Relaxed surfaces of CaInF5 (C2/c)

Miller indices refer to the conventional cell with roughly a = 9.4 Å, b = 6.9 Å, c = 8.1 Å, beta = 115.1°. A slab's termination, or an adsorbate's site, needn't be the most stable one. Unless it was free, the lattice is the bulk crystal's, which may come from another functional.

A (11-2) slab (6 Ca, 30 F and 6 In atoms), relaxed in r2SCAN:
42
Lattice="5.7517 0 0 -0.8722 11.4721 0 0 0 24.5712" pbc="T T F"
F 1.121 1.282 7.516
F 3.698 10.105 7.691
F 0.948 4.386 8.4
F 3.837 4.324 8.498
F 3.946 7.21 8.566
In 5.746 0.015 8.663
F 4.149 1.306 8.755
Ca 2.376 2.611 8.815
F 0.661 10.112 8.827
In 5.26 5.706 8.87
Ca 2.438 8.857 9.071
F 0.919 7.09 9.5
F 0.979 1.167 10.191
F 3.856 10.382 10.267
F 5.12 5.415 10.935
F 2.802 3.018 11.043
F 2.135 8.656 11.42
F 2.452 5.615 12.14
Ca 0.73 6.995 12.188
F 4.878 8.488 12.167
In 3.945 4.255 12.286
In 3.508 9.991 12.286
F 3.011 0.023 12.404
Ca 1.408 1.515 12.383
F 5.437 2.895 12.432
F 4.881 11.326 13.152
F 5.087 5.492 13.528
F 2.769 3.095 13.636
F 3.161 9.6 14.304
F 1.158 7.344 14.38
F 1.219 1.421 15.072
Ca 4.579 11.126 15.5
In 2.629 2.805 15.701
F 0.604 9.87 15.745
Ca -0.239 5.9 15.756
F 3.74 7.205 15.816
In 2.143 8.496 15.908
F 3.943 1.301 16.005
F 4.052 4.186 16.073
F 1.19 4.125 16.172
F 3.318 9.878 16.88
F 1.016 7.229 17.055

A (11-2) slab with CO added as an adsorbate (1 C, 6 Ca, 30 F, 6 In and 1 O atoms), relaxed in r2SCAN with the first 28 atoms held:
44
Lattice="5.7517 0 0 -0.8722 11.4721 0 0 0 24.5712" pbc="T T F"
F 1.121 1.282 6.266
F 3.698 10.105 6.441
F 0.948 4.386 7.15
F 3.837 4.324 7.248
F 3.946 7.21 7.316
In 5.746 0.015 7.413
F 4.149 1.306 7.505
Ca 2.376 2.611 7.565
In 5.26 5.706 7.62
F 0.661 10.112 7.577
Ca 2.438 8.857 7.821
F 0.919 7.09 8.25
F 0.979 1.167 8.941
F 3.856 10.382 9.017
F 5.12 5.415 9.685
F 2.802 3.018 9.793
F 2.135 8.656 10.17
F 2.452 5.615 10.89
Ca 0.73 6.995 10.938
F 4.878 8.488 10.917
In 3.945 4.255 11.036
In 3.508 9.991 11.036
Ca 1.408 1.515 11.133
F 3.011 0.023 11.154
F 5.437 2.895 11.182
F 4.881 11.326 11.902
F 5.087 5.492 12.278
F 2.769 3.095 12.386
F 1.144 7.379 13.133
F 3.156 9.595 13.054
F 1.249 1.393 13.806
Ca 4.587 11.123 14.213
In 2.633 2.802 14.47
Ca -0.249 5.911 14.489
F 3.74 7.229 14.588
F 0.608 9.888 14.559
F 4.029 1.323 14.668
In 2.139 8.507 14.669
F 1.179 4.176 14.802
F 4.041 4.205 14.887
F 3.31 9.906 15.636
F 1.017 7.229 15.814
C 2.193 2.136 16.867
O 2.012 1.81 17.923

A (11-2) slab with CO added as an adsorbate (1 C, 6 Ca, 30 F, 6 In and 1 O atoms), relaxed in r2SCAN with the first 28 atoms held:
44
Lattice="5.7517 0 0 -0.8722 11.4721 0 0 0 24.5712" pbc="T T F"
F 1.121 1.282 6.266
F 3.698 10.105 6.441
F 0.948 4.386 7.15
F 3.837 4.324 7.248
F 3.946 7.21 7.316
In 5.746 0.015 7.413
F 4.149 1.306 7.505
Ca 2.376 2.611 7.565
In 5.26 5.706 7.62
F 0.661 10.112 7.577
Ca 2.438 8.857 7.821
F 0.919 7.09 8.25
F 0.979 1.167 8.941
F 3.856 10.382 9.017
F 5.12 5.415 9.685
F 2.802 3.018 9.793
F 2.135 8.656 10.17
F 2.452 5.615 10.89
Ca 0.73 6.995 10.938
F 4.878 8.488 10.917
In 3.945 4.255 11.036
In 3.508 9.991 11.036
Ca 1.408 1.515 11.133
F 3.011 0.023 11.154
F 5.437 2.895 11.182
F 4.881 11.326 11.902
F 5.087 5.492 12.278
F 2.769 3.095 12.386
F 1.173 7.309 13.129
F 3.165 9.595 13.058
F 1.208 1.434 13.781
Ca 4.582 11.143 14.275
In 2.616 2.802 14.447
Ca -0.237 5.889 14.504
F 0.585 9.825 14.451
F 3.748 7.198 14.581
In 2.144 8.48 14.642
F 3.904 1.289 14.794
F 4.045 4.18 14.816
F 1.181 4.115 14.95
F 3.282 9.871 15.647
F 1.013 7.226 15.805
C -0.208 11.378 16.876
O 0.144 11.151 17.918
